Computed properties of Cu6V2S4TeSe3 (Cm)

This crystal was modelled from Cu3VS2Te2 (Cmm2; itself a constructed crystal) by replacing 75% of the Te by Se in an ordered pattern.

How was it computed?
r2SCAN: meta-GGA DFT (VASP), gave the structure
HSE06: hybrid DFT (VASP), at the r2SCAN geometry
PBEsol: plane-wave DFT (VASP), relaxed for itself

Computing times, on virtual CPUs of a shared AMD EPYC server
Method | k-points | One run
r2SCAN (VASP) | 4×4×4 | 9.2 min on 16 CPUs
PBEsol (VASP) | 4×4×4 | 3.2 min on 8 CPUs
SCAN0 (VASP) | 2×2×2 | 6.7 min on 16 CPUs
HSE06 (VASP) | 2×2×2 | 6.3 min on 16 CPUs
One run is the wall time to compute the 16-atom cell from scratch, at fixed geometry with those k-points, plus any analysis of its bands, orbitals and charges, which differs between methods.

Spin-orbit coupling is left out of the properties listed below, though the crystal holds Te.

Where are the atoms?
The crystal is monoclinic (Cm). Its primitive cell in extended XYZ format, in Å:
16
Lattice="-7.6505 0 -0.0673 3.874 -3.9871 5.547 3.874 3.9871 5.547" pbc="T T T"
S 0.086 1.795 6.899
S 3.909 -2.194 6.942
S 0.086 -1.795 6.899
S 3.909 2.194 6.942
V 0.033 0 2.681
V 0.083 0 8.185
Cu 0.14 0 11.01
Cu 0.044 0 5.473
Cu -1.828 -2.019 8.09
Cu 1.985 2.006 8.148
Cu -1.828 2.019 8.09
Cu 1.985 -2.006 8.148
Se 1.958 0 4.013
Se 2.004 0 9.517
Se -1.889 0 4.016
Te 5.64 0 9.719

What does the calculation predict?
Method | Band gap (eV) | Volume per atom (Å³) | Harmonic-mean hole mass (m_e)
r2SCAN | 0.93 | 21.02 | 0.57
HSE06 | 1.65 | n/a | n/a
PBEsol | 0.74 | 20.26 | 0.52

In r2SCAN the gap is indirect; the valence edge is mainly Cu d and Se p; the conduction edge is mainly V d. SCAN0 typically makes a semiconductor's gap 0.7 eV too wide. The hybrid SCAN0 in the program VASP disagrees on the band gap, giving 2.45 eV.

What is known of its stability?
At 0 K, the machine-learned potential PET-MAD-S 1.6 finds no imaginary vibration at the zone centre.